Relaxed surfaces of ZrAl2 (Cmmm)

Miller indices refer to the conventional cell with roughly a = 12.8 Å, b = 4.1 Å, c = 4.2 Å. A slab's termination, or an adsorbate's site, needn't be the most stable one. Unless it was free, the lattice is the bulk crystal's, which may come from another functional.

A (100) slab (8 Al and 4 Zr atoms), relaxed in r2SCAN:
12
Lattice="4.0601 0 0 0 4.1591 0 0 0 25.7758" pbc="T T F"
Al 0 2.08 7.609
Zr 2.03 0 7.766
Al 0 0 9.685
Al 2.03 2.08 9.681
Zr 2.03 0 11.655
Al 0 2.08 11.886
Al 2.03 2.08 13.89
Zr 0 0 14.121
Al 2.03 0 16.09
Al 0 2.08 16.094
Zr 0 0 18.01
Al 2.03 2.08 18.167

A (311) slab (20 Al and 10 Zr atoms), relaxed in r2SCAN:
30
Lattice="5.8122 0 0 -1.558 7.7264 0 0 0 24.7908" pbc="T T F"
Al 0.131 1.921 7.495
Al 1.482 4.448 7.458
Al 4.464 4.371 7.512
Zr -0.028 6.912 7.585
Al 2.842 7.081 7.587
Zr 3 1.953 7.767
Zr 2.967 5.255 9.92
Al 3.034 0.161 9.97
Al 1.509 2.832 9.974
Al 4.464 2.826 9.98
Al 0.059 5.417 10.012
Zr 0.124 0.363 10.079
Zr 0.126 3.619 12.299
Al 1.628 1.172 12.395
Al 4.534 1.172 12.395
Al 3.04 3.808 12.437
Al 4.471 6.261 12.353
Zr 1.572 6.45 12.492
Zr 3.132 1.981 14.712
Al 0.222 2.183 14.821
Al 1.639 4.652 14.778
Al 0.189 7.238 14.816
Al 3.046 7.243 14.81
Zr 4.543 4.815 14.871
Zr 0.256 0.39 17.024
Al 4.669 2.989 17.203
Zr 1.726 3.158 17.206
Al 3.125 0.422 17.296
Al 0.216 5.622 17.332
Al 3.046 5.699 17.279

A (511) slab (24 Al and 12 Zr atoms), relaxed in r2SCAN:
36
Lattice="5.8122 0 0 1.2781 9.6674 0 0 0 25.9719" pbc="T T F"
Al 1.49 6.12 7.606
Zr 4.387 5.989 7.781
Al 2.901 8.444 8.071
Al 5.813 8.42 8.083
Zr 5.934 1.124 8.79
Al 2.994 1.277 8.809
Al 4.517 3.703 9.447
Zr 1.592 3.854 9.559
Al 2.935 6.263 10.107
Al 5.885 6.255 10.109
Zr 4.375 8.627 10.653
Al 1.47 8.75 10.775
Al 1.624 1.516 11.315
Zr 4.531 1.652 11.506
Al 3.03 4.047 12.021
Al 5.94 4.05 12.012
Zr 1.547 6.442 12.544
Al 4.457 6.6 12.718
Al 5.889 8.996 13.254
Zr 2.988 9.154 13.428
Al 3.129 1.879 13.96
Al 6.039 1.881 13.951
Zr 4.538 4.276 14.466
Al 1.632 4.412 14.657
Al 3.064 6.846 15.197
Zr 5.972 6.969 15.319
Al 1.6 9.332 15.865
Al 4.462 9.341 15.862
Zr 1.664 2.074 16.413
Al 4.552 2.225 16.525
Al 6.074 4.651 17.163
Zr 3.135 4.805 17.182
Al 1.633 7.152 17.901
Al 4.533 7.176 17.889
Zr 5.96 9.607 18.191
Al 3.044 9.475 18.366

A (310) slab (40 Al and 20 Zr atoms), relaxed in r2SCAN:
60
Lattice="8.3181 0 0 0 8.8202 0 0 0 29.7826" pbc="T T F"
Al 2.08 1.754 7.728
Al 2.08 4.873 7.717
Al 2.08 7.729 7.75
Al 0.036 0.371 8.891
Al 4.123 0.371 8.891
Zr 0.007 3.243 8.945
Zr 4.152 3.243 8.945
Zr 0.074 6.34 9.195
Zr 4.086 6.34 9.195
Al 6.239 7.846 10.338
Al 6.239 1.975 10.439
Al 6.239 4.845 10.392
Al 2.08 1.989 10.532
Al 2.08 4.801 10.49
Al 2.08 7.849 10.528
Zr 4.194 0.437 11.828
Zr 8.283 0.437 11.828
Al 4.193 6.436 11.988
Al 8.284 6.436 11.988
Zr 4.165 3.612 12.056
Zr 8.312 3.612 12.056
Al 2.08 2.032 13.375
Al 6.239 2.037 13.37
Al 2.08 5.023 13.444
Al 6.239 5.018 13.439
Al 2.08 8.024 13.473
Al 6.239 8.008 13.471
Zr 4.163 6.446 14.789
Zr 8.315 6.446 14.789
Al 0 3.623 14.891
Al 4.159 3.623 14.891
Zr 0.003 0.8 14.994
Zr 4.156 0.8 14.994
Al 2.08 2.228 16.344
Al 6.239 2.223 16.338
Al 6.239 8.042 16.31
Al 2.08 8.059 16.312
Al 2.08 5.21 16.413
Al 6.239 5.215 16.408
Zr 0.006 3.635 17.727
Zr 4.153 3.635 17.727
Al 0.034 0.811 17.795
Al 4.125 0.811 17.795
Zr 0.035 6.809 17.955
Zr 4.124 6.809 17.955
Al 6.239 2.446 19.293
Al 2.08 5.271 19.344
Al 6.239 5.258 19.251
Al 6.239 8.218 19.255
Al 2.08 2.401 19.391
Al 2.08 8.221 19.445
Zr 4.233 0.906 20.587
Zr 8.245 0.906 20.587
Zr 4.166 4.003 20.837
Zr 8.311 4.003 20.837
Al 4.195 6.875 20.892
Al 8.282 6.875 20.892
Al 6.239 8.338 22.032
Al 6.239 2.374 22.066
Al 6.239 5.493 22.055
